Relaxed crystal structures

La2CuPtO6 (P21/c), relaxed in r2SCAN:
{"group": "P2_1/n", "cell": {"a": 5.625, "b": 5.859, "c": 7.653, "beta": 90.49}, "sites": [["La", "4e", 0.9866, 0.0592, 0.25], ["Cu", "2c", 0, 0.5, 0], ["Pt", "2b", 0.5, 0, 0], ["O", "4e", 0.0915, 0.4736, 0.2449], ["O", "4e", 0.6929, 0.2892, 0.046], ["O", "4e", 0.2067, 0.1967, 0.9551]]}

La2CuPtO6 (P21/m), relaxed in r2SCAN:
{"group": "P2_1/m", "cell": {"a": 8.599, "b": 7.64, "c": 7.653, "beta": 90.9}, "sites": [["La", "2e", 0.2473, 0.25, 0.215], ["La", "2e", 0.2312, 0.25, 0.7247], ["La", "2e", 0.7863, 0.25, 0.7225], ["La", "2e", 0.8006, 0.25, 0.2296], ["Cu", "2a", 0, 0, 0], ["Cu", "2c", 0, 0, 0.5], ["Pt", "2b", 0.5, 0, 0], ["Pt", "2d", 0.5, 0, 0.5], ["O", "2e", 0.0115, 0.25, 0.5345], ["O", "2e", 0.9785, 0.25, 0.9619], ["O", "4f", 0.033, 0.0369, 0.2501], ["O", "2e", 0.5387, 0.25, 0.0806], ["O", "2e", 0.4195, 0.25, 0.4798], ["O", "4f", 0.575, 0.0387, 0.7516], ["O", "4f", 0.2693, 0.0407, 0.9564], ["O", "4f", 0.2711, 0.9562, 0.5478]]}

K2CuPtO4 (Cmmm), relaxed in r2SCAN:
{"group": "Cmmm", "cell": {"a": 6.516, "b": 10.952, "c": 3.067}, "sites": [["K", "4f", 0.25, 0.25, 0.5], ["Cu", "2a", 0, 0, 0], ["Pt", "2c", 0.5, 0, 0.5], ["O", "4h", 0.1861, 0, 0.5], ["O", "4i", 0, 0.378, 0]]}

K2AgPtO4 (Cmmm), relaxed in r2SCAN:
{"group": "Cmmm", "cell": {"a": 6.778, "b": 10.772, "c": 3.204}, "sites": [["K", "4f", 0.25, 0.25, 0.5], ["Ag", "2a", 0, 0, 0], ["Pt", "2c", 0.5, 0, 0.5], ["O", "4h", 0.2013, 0, 0.5], ["O", "4i", 0, 0.3793, 0]]}

Sr2CuPtO5 (Cmmm), relaxed in r2SCAN:
{"group": "Cmmm", "cell": {"a": 7.496, "b": 7.789, "c": 8.054}, "sites": [["Sr", "4k", 0, 0, 0.2413], ["Sr", "4l", 0, 0.5, 0.2415], ["Cu", "4e", 0.25, 0.25, 0], ["Pt", "4f", 0.25, 0.25, 0.5], ["O", "4g", 0.2532, 0, 0], ["O", "4h", 0.1783, 0, 0.5], ["O", "4j", 0, 0.3263, 0.5], ["O", "8m", 0.25, 0.25, 0.2415]]}

Ag5CuPt2O8 (P2/m), relaxed in r2SCAN:
{"group": "P2/m", "cell": {"a": 6.464, "b": 6.174, "c": 6.235, "beta": 119.74}, "sites": [["Ag", "1a", 0, 0, 0], ["Ag", "1b", 0, 0.5, 0], ["Ag", "1d", 0.5, 0, 0], ["Ag", "1e", 0.5, 0.5, 0], ["Cu", "1c", 0, 0, 0.5], ["Ag", "1f", 0, 0.5, 0.5], ["Pt", "2l", 0.5, 0.2468, 0.5], ["O", "2m", 0.3617, 0, 0.2612], ["O", "2n", 0.3645, 0.5, 0.2621], ["O", "4o", 0.2264, 0.2337, 0.5668]]}

Ag5CuPt2O8 (C2/m), relaxed in r2SCANh:
{"group": "C2/m", "cell": {"a": 12.465, "b": 6.146, "c": 6.415, "beta": 119.3}, "sites": [["Cu", "2a", 0, 0, 0], ["Ag", "2b", 0, 0.5, 0], ["Ag", "4i", 0.2497, 0, 0.0005], ["Ag", "4i", 0.2415, 0, 0.4751], ["Pt", "4h", 0, 0.2467, 0.5], ["O", "4i", 0.8817, 0, 0.3599], ["O", "4i", 0.3831, 0, 0.3614], ["O", "8j", 0.0373, 0.2337, 0.2305]]}
